Relaxed structures from a DFT study of gaseous CF3CH2OCF2CHF2; name: 1,1,2,2-tetrafluoroethyl 2,2,2-trifluoroethyl ether

They can include metastable forms and fragments. An ion may have rearranged or come apart. Learned potentials proposed many of the starting structures.

The neutral form of the molecule with SMILES FC(F)(F)COC(F)(F)C(F)F (4 C, 7 F, 3 H and 1 O atoms, singlet), relaxed in ωB97X-D3(BJ):
15
pbc="F F F"
F 3.472 -0.441 0.178
C 2.363 0.316 0.08
F 2.464 1.057 -1.034
F 2.337 1.151 1.131
C 1.144 -0.592 0.049
O 0.001 0.241 -0.11
C -1.198 -0.357 0.106
F -1.339 -1.482 -0.638
F -1.331 -0.742 1.406
C -2.311 0.657 -0.228
F -2.247 0.97 -1.541
F -3.512 0.09 0.026
H 1.107 -1.152 0.995
H 1.245 -1.287 -0.798
H -2.195 1.571 0.377

The cation of the molecule with SMILES FC(F)(F)COC(F)(F)C(F)F (4 C, 7 F, 3 H and 1 O atoms, charge +1, doublet), relaxed in ωB97X-D3(BJ):
15
pbc="F F F"
F 0.396 1.771 -0.245
C 1.505 1.043 0.045
F 2.438 1.855 0.512
F 1.914 0.475 -1.093
C 1.174 -0.012 1.101
O 0.261 -1.01 0.551
C -1.02 -0.852 0.527
F -1.574 0.13 1.174
F -1.71 -1.949 0.539
C -1.485 -0.331 -1.443
F -0.911 -1.271 -2.112
F -2.772 -0.394 -1.435
H 2.075 -0.584 1.354
H 0.736 0.456 1.993
H -1.026 0.672 -1.468

The anion of the molecule with SMILES FC(F)(F)COC(F)(F)C(F)F (4 C, 7 F, 3 H and 1 O atoms, charge -1, doublet), relaxed in ωB97X-D3(BJ):
15
pbc="F F F"
F 2.481 -3.338 0.624
C 2.467 -2.174 -0.095
F 2.274 -2.525 -1.384
F 3.748 -1.699 -0.013
C 1.469 -1.209 0.403
O -0.913 0.254 -0.892
C -1.493 0.868 0.023
F -2.548 0.157 0.681
F -0.636 1.195 1.17
C -2.078 2.251 -0.352
F -3.015 2.123 -1.344
F -2.704 2.892 0.687
H 1.563 -0.89 1.443
H 0.657 -0.81 -0.228
H -1.272 2.905 -0.724

The neutral form of the molecule with SMILES F[C](OCC(F)(F)F)C(F)F (4 C, 6 F, 3 H and 1 O atoms, doublet), relaxed in ωB97X-D3(BJ):
14
pbc="F F F"
F -0.668 0.111 -1.976
C -0.889 -0.16 -0.676
O -0.229 0.64 0.188
C 1.177 0.753 0.021
C 1.905 -0.281 0.873
F 1.616 -0.143 2.177
F 3.234 -0.124 0.722
F 1.591 -1.537 0.515
C -2.332 -0.375 -0.312
F -2.839 -1.406 -1.035
F -3.08 0.734 -0.603
H 1.468 1.752 0.369
H 1.478 0.625 -1.029
H -2.432 -0.59 0.765

The cation of the molecule with SMILES F[C](OCC(F)(F)F)C(F)F (4 C, 6 F, 3 H and 1 O atoms, charge +1, singlet), relaxed in ωB97X-D3(BJ):
14
pbc="F F F"
F 0.16 -0.955 -1.517
C 0.768 -0.656 -0.44
O 0.153 -0.331 0.587
C -1.325 -0.179 0.651
C -1.635 1.286 0.303
F -2.95 1.434 0.25
F -1.113 2.112 1.203
F -1.097 1.574 -0.899
C 2.316 -0.693 -0.461
F 2.667 -1.79 -1.143
F 2.744 -0.746 0.8
H -1.8 -0.868 -0.058
H -1.576 -0.409 1.693
H 2.688 0.22 -0.968

The anion of the molecule with SMILES F[C](OCC(F)(F)F)C(F)F (4 C, 6 F, 3 H and 1 O atoms, charge -1, singlet), relaxed in ωB97X-D3(BJ):
14
pbc="F F F"
F -3.074 -0.213 0.96
C -1.747 -0.075 0.38
O -1.222 -1.121 -0.013
C 1.839 -0.433 0.26
C 2.989 -1.022 -0.004
F 4.205 -0.482 0.181
F 3.152 -2.251 -0.501
F -1.056 0.593 1.495
C -1.942 1.111 -0.601
F -2.704 0.735 -1.675
F -0.732 1.518 -1.105
H 1.844 0.579 0.664
H 0.871 -0.921 0.085
H -2.423 1.981 -0.126

The neutral form of the molecule with SMILES [CH2]OC(F)(F)C(F)F (3 C, 4 F, 3 H and 1 O atoms, doublet), relaxed in ωB97X-D3(BJ):
11
pbc="F F F"
C 2.069 -0.151 0.15
O 0.84 0.466 0.138
C -0.257 -0.334 0.025
F -0.21 -1.092 -1.091
F -0.348 -1.189 1.072
C -1.505 0.566 0.013
F -1.474 1.353 -1.084
F -2.606 -0.213 -0.046
H 2.888 0.551 0.179
H 2.146 -1.147 -0.265
H -1.542 1.189 0.91

The cation of the molecule with SMILES [CH2]OC(F)(F)C(F)F (3 C, 4 F, 3 H and 1 O atoms, charge +1, singlet), relaxed in ωB97X-D3(BJ):
11
pbc="F F F"
C 1.605 -0.151 -0.838
O 1.04 0.551 0.016
C -0.091 -0.017 0.855
F 0.164 -1.296 1.034
F -0.02 0.651 1.965
C -1.396 0.214 0.056
F -1.225 -0.403 -1.137
F -1.549 1.525 -0.135
H 1.346 -1.203 -0.975
H 2.377 0.346 -1.43
H -2.251 -0.217 0.588

The anion of the molecule with SMILES [CH2]OC(F)(F)C(F)F (3 C, 4 F, 3 H and 1 O atoms, charge -1, singlet), relaxed in ωB97X-D3(BJ):
11
pbc="F F F"
C 1.618 0.717 0.086
O 0.961 -0.671 0.299
C -0.234 -0.778 -0.218
F -0.807 -1.958 0.209
F -0.224 -0.889 -1.612
C -1.208 0.373 0.093
F -2.419 0.165 -0.521
F -1.458 0.403 1.435
H 2.109 0.852 1.064
H 2.434 0.467 -0.614
H -0.771 1.319 -0.219

The neutral form of the molecule with SMILES [O]C(F)(F)C(F)F (2 C, 4 F, 1 H and 1 O atoms, doublet), relaxed in ωB97X-D3(BJ):
8
pbc="F F F"
O -1.291 -0.672 0.942
C -0.79 0.02 -0.058
F -1.116 -0.472 -1.28
F -1.16 1.325 -0.058
C 0.785 -0.016 0.052
F 1.224 -1.281 -0.02
F 1.18 0.529 1.212
H 1.169 0.568 -0.791

The cation of the molecule with SMILES [O]C(F)(F)C(F)F (2 C, 4 F, 1 H and 1 O atoms, charge +1, singlet), relaxed in ωB97X-D3(BJ):
8
pbc="F F F"
O -0.271 0.079 -0.732
C -1.101 -0.687 -0.227
F -2.066 -1.106 -0.912
F -1.059 -1.096 0.966
C 0.96 0.645 0.071
F 1.649 -0.393 0.436
F 0.456 1.285 1.082
H 1.433 1.272 -0.684

The anion of the molecule with SMILES [O]C(F)(F)C(F)F (2 C, 4 F, 1 H and 1 O atoms, charge -1, singlet), relaxed in ωB97X-D3(BJ):
8
pbc="F F F"
O -1.523 -0.395 0.891
C -0.786 0.141 0.075
F -1.165 -0.026 -1.341
F -0.731 1.614 0.129
C 0.721 -0.204 0.014
F 0.905 -1.541 -0.222
F 1.328 0.059 1.215
H 1.252 0.353 -0.762

The neutral form of the molecule with SMILES FC(F)C(F)(F)O[CH]C(F)(F)F (4 C, 7 F, 2 H and 1 O atoms, doublet), relaxed in ωB97X-D3(BJ):
14
pbc="F F F"
F 2.982 0.399 1.672
C 2.046 -0.356 1.056
F 2.596 -0.934 -0.034
C 0.888 0.56 0.611
F 1.325 1.508 -0.242
F 0.382 1.198 1.691
O -0.074 -0.23 0.023
C -1.181 0.4 -0.462
C -2.133 -0.503 -1.172
F -2.475 -1.565 -0.419
F -1.624 -0.994 -2.326
F -3.249 0.179 -1.481
H 1.68 -1.135 1.745
H -1.162 1.472 -0.662

The cation of the molecule with SMILES FC(F)C(F)(F)O[CH]C(F)(F)F (4 C, 7 F, 2 H and 1 O atoms, charge +1, singlet), relaxed in ωB97X-D3(BJ):
14
pbc="F F F"
F -1.984 0.099 -1.714
C -2.089 0.169 -0.384
F -1.604 1.357 0.054
C -1.183 -0.922 0.24
F -1.4 -2.123 -0.202
F -1.166 -0.871 1.556
O 0.241 -0.615 -0.232
C 0.979 0.15 0.406
C 2.384 0.46 -0.165
F 2.471 1.78 -0.26
F 3.254 -0.006 0.724
F 2.557 -0.111 -1.338
H -3.134 0.033 -0.053
H 0.674 0.601 1.367

The anion of the molecule with SMILES FC(F)C(F)(F)O[CH]C(F)(F)F (4 C, 7 F, 2 H and 1 O atoms, charge -1, singlet), relaxed in ωB97X-D3(BJ):
14
pbc="F F F"
F -2.54 -1.637 -0.567
C -1.621 -0.721 -0.122
F -2.128 -0.173 1.018
C -0.277 -1.411 0.199
F 0.016 -2.24 -0.868
F -0.454 -2.25 1.266
O 0.723 -0.58 0.486
C 0.992 0.417 -0.579
C 1.149 1.714 0.085
F -0.006 2.218 0.631
F 1.603 2.653 -0.799
F 2.048 1.808 1.157
H -1.462 0.06 -0.877
H 1.958 0.141 -1.029

The neutral form of the molecule with SMILES F[C](F)OCC(F)(F)F (3 C, 5 F, 2 H and 1 O atoms, doublet), relaxed in ωB97X-D3(BJ):
11
pbc="F F F"
F 2.468 -1.401 0.876
C 1.588 -0.912 0.022
F 2.183 -0.642 -1.153
O 0.959 0.147 0.569
C -0.099 0.702 -0.196
C -1.433 0.082 0.195
F -1.695 0.245 1.497
F -2.414 0.68 -0.506
F -1.475 -1.23 -0.071
H -0.137 1.765 0.036
H 0.055 0.564 -1.267

The cation of the molecule with SMILES F[C](F)OCC(F)(F)F (3 C, 5 F, 2 H and 1 O atoms, charge +1, singlet), relaxed in ωB97X-D3(BJ):
11
pbc="F F F"
F -2.533 0.208 -1.527
C -1.716 -0.099 -0.627
F -2.159 -0.077 0.554
O -0.56 -0.419 -0.935
C 0.499 -0.714 0.077
C 1.177 0.622 0.405
F 1.76 1.137 -0.667
F 2.07 0.406 1.355
F 0.249 1.49 0.844
H 1.17 -1.395 -0.439
H 0.041 -1.159 0.959

The anion of the molecule with SMILES F[C](F)OCC(F)(F)F (3 C, 5 F, 2 H and 1 O atoms, charge -1, singlet), relaxed in ωB97X-D3(BJ):
11
pbc="F F F"
F 2.648 -1.134 1.054
C 2.065 -0.149 0.236
F 2.376 1.043 1.007
O 0.661 -0.354 0.58
C -0.148 0.363 -0.28
C -1.534 -0.244 -0.308
F -2.15 -0.24 0.892
F -2.337 0.469 -1.148
F -1.555 -1.515 -0.75
H -0.273 1.414 0.021
H 0.247 0.345 -1.305
